Relaxed surfaces of Sr2CaSbO6 (P21/c)

Miller indices refer to the conventional cell with roughly a = 5.9 Å, b = 6.0 Å, c = 10.2 Å, beta = 125.1°. A slab's termination, or an adsorbate's site, needn't be the most stable one. Unless it was free, the lattice is the bulk crystal's, which may come from another functional.

A (11-1) slab (6 Ca, 36 O, 6 Sb and 12 Sr atoms, net moment 3.9 μB), relaxed in r2SCAN with the first 24 atoms held:
60
Lattice="8.2694 0 0 -0.0253 8.3269 0 0 0 27.7249" pbc="T T F"
O 6.326 3.744 11.7
O 3.688 1.717 11.862
O 0.306 2.042 11.865
O 2.179 7.649 11.953
Ca 4.097 3.968 12.188
Sb 8.231 3.968 12.188
Sb 4.084 8.132 12.188
Ca 8.219 8.132 12.188
O 6.015 0.287 12.424
O 7.887 5.895 12.512
O 4.506 6.219 12.514
O 1.868 4.192 12.676
Sr 2.051 1.975 14.03
O 3.765 0.083 14.122
O 7.81 3.598 14.092
Sr 1.995 6.244 14.138
O 0.384 0.078 14.446
O 4.428 3.592 14.417
Sr 6.174 5.758 14.4
Sr 6.142 1.701 14.509
O 6.301 7.81 15.863
O 3.663 5.783 16.025
O 0.281 6.108 16.027
O 2.179 3.388 16.115
O 8.009 6.588 7.379
O 2.238 3.87 7.611
O 3.707 5.866 7.755
Ca 8.163 4.171 7.928
O 7.823 1.679 8.012
Ca 3.968 8.157 8.075
Sb 4.11 3.995 8.204
Sb 0.047 8.206 8.25
O 4.255 2.064 8.287
O 5.981 4.331 8.314
O 1.88 8.312 8.685
O 3.688 4.229 10.048
O 7.572 7.903 9.961
Sr 2.039 2.175 10.104
Sr 2.125 6.102 10.136
O 0.345 4.326 10.177
O 4.435 7.833 10.195
Sr 6.11 1.758 10.29
Sr 6.14 5.913 10.452
Ca 8.238 3.857 16.208
Ca 4.055 8.037 16.207
Sb 4.092 3.859 16.33
Sb 8.224 8.037 16.348
O 6.034 4.253 16.56
O 7.988 1.658 16.725
O 4.434 1.909 16.734
O 1.885 8.209 16.883
Sr 2.165 1.96 18.046
Sr 2.057 6.004 17.966
Sr 5.938 5.983 18.177
Sr 6.205 1.49 18.29
O 3.774 4.177 18.289
O 7.705 7.697 18.27
O 4.274 7.879 18.627
O 0.489 3.952 18.768
O 7.458 3.859 19.079

A (10-3) slab (8 Ca, 48 O, 8 Sb and 16 Sr atoms, net moment 3.9 μB), relaxed in r2SCAN with the first 30 atoms held:
80
Lattice="5.9566 0 0 0 14.2469 0 0 0 28.6991" pbc="T T F"
Sr 3.244 3.496 11.996
Sb 2.978 7.107 12.058
Sr 2.713 10.718 12.12
Ca 2.978 14.231 12.058
O 5.776 3.865 12.482
O 4.805 1.263 12.556
O 1.596 1.695 12.766
O 4.574 7.765 13.039
O 1.826 8.197 13.249
O 2.798 5.595 13.323
Sb 0 2.353 13.747
Ca 0 9.476 13.747
Sr 5.691 12.989 13.685
Sr 0.265 5.964 13.809
O 4.13 10.755 14.244
O 3.159 13.358 14.171
O 1.383 11.187 14.455
O 4.361 3.011 14.728
O 1.152 3.443 14.938
O 0.181 0.841 15.012
Ca 2.978 4.722 15.435
Sr 3.244 8.234 15.374
Sb 2.978 11.846 15.435
Sr 2.713 1.21 15.497
O 4.805 6.001 15.933
O 5.776 8.603 15.859
O 1.596 6.433 16.143
O 4.574 12.504 16.416
O 1.826 12.936 16.627
O 2.798 10.333 16.7
O 3.155 1.312 7.236
O 5.879 7.934 7.42
O 4.73 7.73 8.149
O 1.031 7.898 8.245
Sb 3.158 2.359 8.748
Ca 2.966 9.597 8.705
Sr 3.13 13.11 8.84
Sr 2.811 6.167 8.969
O 5.57 13.457 9.101
O 2.017 3.836 9.183
O 4.648 10.833 9.163
O 1.596 11.234 9.152
O 4.775 2.996 9.503
O 2.655 1.077 10.05
Sb 0.04 11.788 10.211
Ca 0.051 4.667 10.474
Sr 0.2 1.039 10.624
Sr 5.72 8.232 10.613
O 3.093 8.519 10.622
O 4.214 5.987 10.83
O 1.424 6.358 10.97
O 4.45 12.775 11.097
O 1.263 12.934 11.311
O 0.168 10.411 11.599
Sr 0.253 10.748 16.933
Sr 5.698 3.504 16.98
Ca 5.932 14.184 17.022
Sb 0.007 7.092 17.103
O 3.147 3.78 17.521
O 4.214 1.228 17.854
O 1.399 1.561 17.884
O 4.415 7.864 18.203
O 0.125 5.599 18.431
O 1.281 8.062 18.372
Sr 2.766 5.938 18.49
Sr 3.191 13.099 18.621
Ca 2.929 9.543 18.679
Sb 2.948 2.39 18.897
O 5.712 13.253 19.25
O 1.282 10.804 19.581
O 4.492 10.73 19.844
O 4.465 3.065 19.947
O 1.613 3.433 19.928
Sr 0.119 1.287 20.043
O 2.588 0.778 20.069
Sr 5.762 8.587 20.09
Ca 5.833 4.666 20.376
Sb 5.932 11.85 20.548
O 4.364 6.584 20.995
O 5.525 6.625 21.67

A (110) slab (6 Ca, 36 O, 6 Sb and 12 Sr atoms, net moment 4 μB), relaxed in r2SCAN with the first 22 atoms held:
60
Lattice="8.327 0 0 4.0911 9.2694 0 0 0 27.0465" pbc="T T F"
O 8.814 1.108 11.413
O 4.775 7.605 11.92
Sr 6.653 2.681 12.185
Sr 2.384 2.593 12.262
O 8.231 6.992 12.422
O 10.712 8.977 12.509
O 8.819 4.275 12.642
Sb 4.299 9.203 12.987
Ca 8.462 9.203 12.987
O 4.014 4.86 13.332
O 2.121 0.158 13.465
O 4.602 2.143 13.552
Sr 10.45 6.543 13.711
Sr 6.18 6.455 13.788
O 8.058 1.531 14.053
O 4.019 8.028 14.56
O 6.311 4.075 14.706
Sb 4.384 3.628 14.843
Ca 8.547 3.628 14.843
O 2.456 3.18 14.981
O 8.839 8.497 15.127
O 9.036 5.724 15.633
O 4.481 3.31 7.876
O 2.46 1.528 8.817
Sr 2.471 4.538 8.754
Sr 6.449 4.564 8.775
O 4.475 6.364 8.872
O 4.172 7.682 8.957
O 6.287 1.739 9.326
Sb 4.313 1.976 9.289
Ca 8.599 1.735 9.369
O 8.114 6.654 9.538
O 8.654 3.91 9.697
Sr 6.434 8.29 10.283
Sr 10.236 8.275 10.28
O 3.954 3.43 10.501
O 4.22 0.545 10.647
O 10.418 5.863 10.87
Sb 8.467 5.48 11.125
O 6.517 5.027 11.159
Ca 4.3 5.517 11.317
Sr 6.551 0.718 15.753
Sr 2.62 0.779 15.788
O 4.182 5.176 16.115
O 6.62 7.12 16.285
O 4.744 2.419 16.457
Ca 4.406 7.375 16.618
Sb 8.52 7.366 16.681
O 8.336 3.133 17.049
O 10.498 7.423 17.057
O 0.438 0.282 17.181
Sr 6.363 4.602 17.282
Sr 2.239 4.519 17.472
O 8.306 8.945 17.786
O 8.434 5.885 18.051
Sb 8.591 1.764 18.332
Ca 4.53 1.748 18.646
O 4.415 4.098 18.73
O 2.028 2.185 18.846
O 6.889 1.734 19.11

A (010) slab (4 Ca, 24 O, 4 Sb and 8 Sr atoms, net moment 4 μB), relaxed in r2SCAN:
40
Lattice="5.8187 0 0 0.036 8.2694 0 0 0 27.1001" pbc="T T F"
O 4.366 4.28 8.061
O 3.64 0.111 8.159
O 0.535 2.271 8.7
Ca 5.81 0.098 9.012
O 5.678 5.998 9.154
Sb 0.048 4.026 9.281
Sr 3.123 6.269 9.341
Sr 2.971 2.132 9.412
O 1.784 4.34 10.048
O 1.658 7.923 10.468
O 4.369 0.299 10.729
O 4.812 3.71 10.833
O 2.377 1.917 11.906
Sb 2.839 0.005 12.03
Sr 0.042 6.262 11.99
O 3.351 6.328 12.023
Ca 2.893 4.088 12.103
Sr 5.726 1.975 12.428
O 1.359 7.915 13.244
O 1.153 4.475 13.522
O 4.045 0.34 13.578
O 4.25 3.78 13.856
Sr 2.835 6.11 14.672
Ca 5.821 8.223 14.997
Sr 2.934 2.127 15.11
O 0.423 2.193 15.077
Sb 5.766 4.139 15.07
O 5.304 6.052 15.194
O 1.921 7.844 16.267
O 1.477 4.434 16.371
O 4.549 3.788 16.632
O 4.676 0.205 17.052
Sr 0.08 6.266 17.688
Sr 0.195 2.134 17.759
Sb 2.976 8.161 17.819
O 2.751 1.863 17.946
Ca 2.919 4.233 18.088
O 3.462 6.405 18.4
O 0.749 4.245 18.941
O 1.438 0.145 19.039

A (111) slab (8 Ca, 48 O, 8 Sb and 16 Sr atoms, net moment 7.9 μB), relaxed in r2SCAN:
80
Lattice="8.327 0 0 -0.1699 11.7521 0 0 0 27.0101" pbc="T T F"
O 4.187 6.413 8.078
O -0.002 4.561 8.194
O 0.127 10.43 8.183
O 4.393 0.425 8.432
O 6.58 8.434 8.648
O 6.642 2.431 8.952
Ca 4.365 2.736 9.039
Ca 4.327 8.584 8.959
O 2.104 3.138 9.137
Sr 2.043 5.753 9.118
Sr 6.414 5.86 9.132
Sb 0.146 2.979 9.291
Sb 0.044 8.847 9.282
O 2.02 8.765 9.314
Sr 6.541 11.677 9.333
Sr 2.088 11.475 9.388
O 0.45 1.2 10.099
O 0.062 7.057 10.088
O 4.47 10.502 10.317
O 4.756 4.495 10.431
O 4.532 7.316 10.749
O 4.045 1.422 10.81
O 7.985 9.828 10.881
O 8.255 3.849 10.979
O 2.389 5.637 11.527
O 2.287 11.176 11.933
O 6.302 0.368 12.028
Sr 2.178 2.953 11.982
Sb 4.313 5.725 11.963
Sr 2.401 8.608 12.042
Sb 4.21 11.633 12.039
Sr 6.212 2.94 12.061
Ca 0.197 5.799 12.076
Ca 0.063 11.688 12.128
Sr 6.413 8.471 12.248
O 6.253 5.855 12.4
O 4.556 9.932 12.952
O 4.1 4.121 13.096
O 0.412 7.686 13.35
O 3.889 6.972 13.458
O 0.642 1.666 13.553
O 4.119 0.952 13.66
O 0.432 4.518 13.914
O 8.133 10.459 14.058
O 6.605 2.783 14.61
Sr 6.446 0.168 14.762
Ca 4.334 2.839 14.934
Sr 6.647 5.698 14.949
Ca 4.298 8.703 14.882
Sr 2.13 0.03 14.968
Sb 0.218 2.913 15.047
Sr 2.353 5.686 15.028
O 6.557 8.27 14.982
Sb 0.152 8.758 14.971
O 2.074 9.214 15.077
O 2.142 3.002 15.483
O 4.603 4.79 16.031
O 4.704 10.563 16.13
O 0.487 7.216 16.2
O 0 1.323 16.261
O 8.102 4.144 16.579
O -0.109 9.888 16.693
O 4.47 1.581 16.923
O 4.082 7.439 16.911
Sr 2.274 8.915 17.622
Sb 4.385 5.66 17.719
Sr 6.148 8.713 17.677
Sb 4.317 11.543 17.728
O 2.342 11.626 17.696
Sr 6.444 2.779 17.878
Sr 2.489 2.885 17.892
O 2.427 5.501 17.873
Ca 0.166 5.902 17.971
Ca 0.204 0.055 18.051
O 6.217 6.207 18.058
O 6.278 0.204 18.363
O 0.138 8.214 18.578
O 4.534 4.077 18.816
O 4.235 9.96 18.827
O 0.344 2.226 18.932
